Relaxed surfaces of Ir (P63/mmc)

Miller indices refer to the conventional cell with roughly a = 2.7 Å, c = 4.4 Å. A slab's termination, or an adsorbate's site, needn't be the most stable one. Unless it was free, the lattice is the bulk crystal's, which may come from another functional.

A (10-16) slab (Ir30), relaxed in r2SCAN:
30
Lattice="2.7277 0 0 0 14.8488 0 0 0 26.0586" pbc="T T F"
Ir 0 14.261 7.384
Ir 1.364 12.077 8.008
Ir 0 9.88 8.682
Ir 1.364 0.929 9.041
Ir 1.364 7.634 9.36
Ir 0 13.501 9.857
Ir 0 5.394 9.99
Ir 1.364 3.136 10.496
Ir 1.364 11.247 10.562
Ir 0 9.018 11.22
Ir 0 0.875 11.325
Ir 1.364 6.763 11.876
Ir 1.364 13.389 12.143
Ir 0 4.466 12.476
Ir 0 11.124 12.891
Ir 1.364 2.241 13.167
Ir 1.364 8.898 13.583
Ir 0 14.824 13.916
Ir 0 6.602 14.182
Ir 1.364 12.489 14.734
Ir 1.364 4.347 14.838
Ir 0 2.118 15.497
Ir 0 10.228 15.562
Ir 1.364 7.971 16.069
Ir 1.364 14.713 16.201
Ir 0 5.731 16.699
Ir 0 12.435 17.018
Ir 1.364 3.485 17.377
Ir 0 1.288 18.051
Ir 1.364 13.952 18.674

A (11-22) slab (Ir52), relaxed in r2SCAN:
52
Lattice="5.2001 0 0 0 9.4489 0 0 0 29.4149" pbc="T T F"
Ir 0.97 7.903 7.355
Ir 3.571 8.635 7.355
Ir 0.219 0.779 8.353
Ir 2.885 1.545 8.421
Ir 0.282 5.547 8.432
Ir 2.818 6.315 8.363
Ir 4.739 3.169 9.352
Ir 2.137 3.922 9.351
Ir 4.718 7.867 9.55
Ir 2.119 8.666 9.551
Ir 1.383 1.61 10.619
Ir 3.976 5.483 10.632
Ir 4.009 0.787 10.674
Ir 1.402 6.302 10.692
Ir 3.289 3.145 11.765
Ir 0.688 3.946 11.77
Ir 3.281 7.862 11.838
Ir 0.681 8.676 11.836
Ir 5.178 1.587 12.947
Ir 2.583 0.788 12.953
Ir 2.566 5.499 12.977
Ir 5.169 6.303 12.982
Ir 1.869 3.145 14.099
Ir 4.467 3.943 14.096
Ir 1.849 7.876 14.147
Ir 4.45 8.657 14.152
Ir 1.135 0.792 15.263
Ir 3.736 1.573 15.268
Ir 1.117 5.506 15.319
Ir 3.716 6.304 15.316
Ir 0.416 3.146 16.433
Ir 3.019 3.95 16.438
Ir 0.407 7.861 16.468
Ir 3.002 8.661 16.462
Ir 4.904 0.773 17.579
Ir 2.304 1.587 17.577
Ir 4.897 5.503 17.644
Ir 2.296 6.304 17.65
Ir 4.183 3.147 18.722
Ir 1.576 8.662 18.741
Ir 1.608 3.966 18.783
Ir 4.202 7.839 18.795
Ir 3.466 0.783 19.864
Ir 0.867 1.582 19.865
Ir 3.447 5.527 20.064
Ir 0.845 6.28 20.063
Ir 0.102 3.902 20.983
Ir 2.7 7.904 20.994
Ir 2.767 3.134 21.052
Ir 0.165 8.67 21.062
Ir 2.014 0.814 22.06
Ir 4.615 1.546 22.06
